Relaxed point defects in YHfN2 (R-3m)

Each is one defect in a periodic cell, named by the atoms that it adds and removes. Nearby atoms may have rearranged, and its site needn't be the most stable one. Unless it was free, the lattice is the bulk crystal's, which may come from another functional.

O in place of one N atom (Hf18N35OY18), relaxed in r2SCAN:
72
Lattice="9.9253 0 0 -4.9626 -8.5956 0 13.2337 7.6405 -10.9066" pbc="T T T"
N 18.197 4.776 -10.905
Y 6.6 -1.92 -9.463
Y 9.944 -1.92 -9.464
Y 13.234 -1.909 -9.494
Y 8.272 0.976 -9.464
Y 11.579 0.955 -9.492
Y 14.888 0.955 -9.493
Y 9.926 3.82 -9.494
Y 13.234 3.82 -9.493
Y 16.542 3.82 -9.494
N 4.967 -2.862 -7.965
N 8.272 -2.863 -7.96
N 11.574 -2.863 -7.963
N 6.62 0 -7.96
N 9.922 -0.002 -7.964
N 13.234 0.002 -7.952
N 8.271 2.86 -7.963
N 11.581 2.865 -7.952
N 14.888 2.865 -7.949
Hf 3.31 -3.82 -6.756
Hf 6.621 -3.822 -6.744
Hf 9.921 -3.82 -6.747
Hf 4.963 -0.95 -6.744
Hf 8.275 -0.953 -6.745
Hf 11.577 -0.949 -6.747
Hf 6.615 1.906 -6.747
Hf 9.929 1.905 -6.747
Hf 13.234 1.91 -6.75
N 4.96 -4.771 -5.456
N 3.311 -1.915 -5.456
N 6.612 -1.913 -5.455
N 9.927 -1.914 -5.453
N 8.269 0.959 -5.453
N 11.584 0.958 -5.452
N 14.885 0.96 -5.451
N 6.617 3.82 -5.453
N 13.236 3.816 -5.451
Hf 4.963 -2.865 -4.157
Hf 8.267 -2.86 -4.16
Hf 11.582 -2.861 -4.16
Hf 6.619 -0.006 -4.16
Hf 9.922 -0.002 -4.162
Hf 13.233 -0.005 -4.162
Hf 8.275 2.865 -4.16
Hf 11.575 2.867 -4.162
Hf 14.887 2.865 -4.151
N 3.309 -3.82 -2.958
N 6.615 -3.82 -2.955
N 4.962 -0.957 -2.955
N 9.926 -3.815 -2.943
N 8.274 -0.953 -2.942
N 11.577 -0.955 -2.946
N 6.622 1.908 -2.943
N 9.924 1.907 -2.946
N 13.229 1.907 -2.942
Y 1.654 -4.775 -1.413
Y 4.962 -4.775 -1.414
Y 8.27 -4.775 -1.413
Y 3.308 -1.91 -1.414
Y 6.617 -1.91 -1.414
Y 9.924 -1.931 -1.443
Y 4.962 0.954 -1.413
Y 8.253 0.965 -1.443
Y 11.596 0.965 -1.443
N -3.319 -5.747 -0.001
N -0.001 -5.731 -0.002
N 3.318 -5.748 0
N -1.644 -2.848 0.001
N 1.644 -2.848 0
O 0 0 0
N 3.289 0 -0.001
N 6.637 0 0.001
